Relaxed point defects in Cd4SeS3 (Pmn21)

Each is one defect in a periodic cell, named by the atoms that it adds and removes. Nearby atoms may have rearranged, and its site needn't be the most stable one. Unless it was free, the lattice is the bulk crystal's, which may come from another functional.

Cl in place of one S atom (Cd24ClS17Se6, charge -1), relaxed in r2SCAN:
48
Lattice="0 7.2874 -6.8431 8.4138 0 -6.8431 -8.4138 -7.2874 -6.8431" pbc="T T T"
Cd 2.164 2.405 -17.259
Cd 0.061 -1.408 -17.248
S -2.12 -2.411 -16.422
Se 0.013 1.139 -16.33
Cd -1.263 -2.695 -13.931
Cd 1.455 -2.681 -13.937
Cd 4.138 1.18 -13.822
Cd -0.048 1.592 -13.757
Cd 6.342 4.791 -13.811
Cd -4.12 1.088 -13.74
Cd 0.032 -6.166 -13.646
Se -3.872 -1.439 -13.138
Se 3.778 -1.278 -12.96
S -2.088 -4.985 -12.89
S 2.129 2.499 -12.894
S -2.211 2.595 -12.914
Cl -0.631 -0.421 -12.278
Cd -4.1 -1.193 -10.519
Cd -2.13 -4.839 -10.364
Cd 4.153 -1.171 -10.35
Cd -2.143 2.464 -10.376
Cd 6.249 2.485 -10.368
Cd -6.205 -4.801 -10.343
Cd 2.165 2.501 -10.339
Cd 4.207 6.123 -10.272
Cd -0.004 -1.199 -9.907
S -6.162 -2.392 -9.623
S -4.182 -6.048 -9.464
S 2.103 -2.482 -9.478
S -4.176 1.196 -9.531
S 4.197 1.239 -9.505
S -2.167 4.888 -9.527
S 2.091 4.901 -9.507
S -2.13 -2.451 -9.426
Se 0.015 1.367 -9.299
Cd 2.01 -2.399 -6.917
Cd -2.354 -2.305 -6.888
Cd 4.206 1.297 -6.948
Cd 2.194 4.855 -6.93
Cd -0.019 1.245 -6.666
S -6.217 -5.044 -6.085
S -0.121 -1.245 -6.088
Se 4.195 -1.202 -6.091
S -2.203 2.396 -6.076
S 2.121 2.434 -6.05
S 0.033 5.944 -6.124
Cd -0.031 -1.269 -3.519
Se 0.007 1.235 -2.649

Cl in place of one S atom (Cd48ClS35Se12, charge +1), relaxed in r2SCAN:
96
Lattice="8.4138 7.2874 -6.8431 -8.4138 7.2874 -6.8431 0 14.5748 6.8431" pbc="T T T"
Cd 0.004 13.255 -10.34
Cd -0.021 20.597 -10.332
S -2.119 12.143 -9.496
S 2.114 12.137 -9.482
Se -0.034 15.763 -9.493
Se 0.001 23.088 -9.479
Cd -4.011 8.454 -7.004
Cd -2.034 12.111 -6.96
Cd 6.336 12.118 -6.958
Cd 4.184 8.575 -6.937
Cd 2.047 12.105 -6.937
Cd -4.209 15.878 -6.93
Cd 4.209 15.86 -6.915
Cd -2.054 19.392 -6.935
Cd 2.048 19.408 -6.922
Cd 0.015 8.463 -6.829
Cd -0.008 15.753 -6.81
Cd -0.002 23.039 -6.824
Cl -6.321 9.717 -6.061
S 2.091 9.72 -6.062
S 6.3 9.737 -6.052
S -0.002 13.327 -6.063
Se 4.199 13.365 -6.057
S -2.098 17 -6.067
S 2.091 17.006 -6.085
S -0.007 20.616 -6.059
S -2.102 24.282 -6.071
S 2.092 24.287 -6.062
S -2.084 9.734 -6.049
Se -4.177 13.363 -6.036
S 0.005 27.876 -6.048
Cd -0.005 6.006 -3.529
Cd -2.127 9.766 -3.496
Cd 2.157 9.762 -3.517
Cd 6.233 9.773 -3.501
Cd 0.009 13.29 -3.508
Cd -6.256 17.047 -3.523
Cd -2.148 17.048 -3.517
Cd 2.155 17.044 -3.524
Cd 6.255 17.05 -3.515
Cd 0.004 20.572 -3.51
Cd -2.137 24.332 -3.533
Cd 2.157 24.324 -3.517
Cd -4.207 6.09 -3.379
Cd 4.217 6.117 -3.423
Cd -4.186 13.413 -3.375
Cd 4.2 13.402 -3.397
Cd -4.2 20.668 -3.427
Cd 4.204 20.684 -3.405
Cd -6.268 9.754 -3.274
S -2.103 4.856 -2.653
S 2.113 4.854 -2.66
S -6.305 12.174 -2.653
S -6.3 19.44 -2.657
S 2.112 19.432 -2.65
S -4.208 23.112 -2.655
S -4.182 8.527 -2.645
Se 0.011 8.488 -2.631
S 4.201 8.53 -2.633
S 2.111 12.145 -2.647
S -2.103 12.151 -2.641
S 6.296 12.153 -2.641
S -4.205 15.836 -2.639
Se 0.003 15.787 -2.644
S 4.205 15.828 -2.645
S -2.111 19.44 -2.642
S 6.302 19.443 -2.644
Se 0 23.07 -2.635
S 4.212 23.111 -2.636
Cd 2.055 5.039 -0.161
Cd -0.208 1.064 -0.061
Cd -2.057 12.108 -0.093
Cd 2.045 12.101 -0.102
Cd -4.212 15.864 -0.09
Cd 4.2 15.858 -0.098
Cd -6.372 19.364 -0.124
Cd -2.048 19.377 -0.102
Cd 2.047 19.39 -0.108
Cd 6.345 19.372 -0.102
Cd -0.012 8.48 0.024
Cd -0.004 15.75 0.008
S -0.027 6.032 0.798
S -2.101 9.718 0.779
S 2.091 9.709 0.775
S -0.003 13.327 0.775
Se -4.209 13.37 0.783
Se 4.2 13.362 0.772
S -2.098 16.999 0.776
S 2.091 17.003 0.771
Se -4.23 20.624 0.807
S -0.006 20.613 0.774
Se 4.204 20.654 0.775
Cd -0.001 13.267 3.316
Cd -2.167 17.046 3.314
Cd 2.163 17.047 3.302
Se 0.01 15.787 4.182
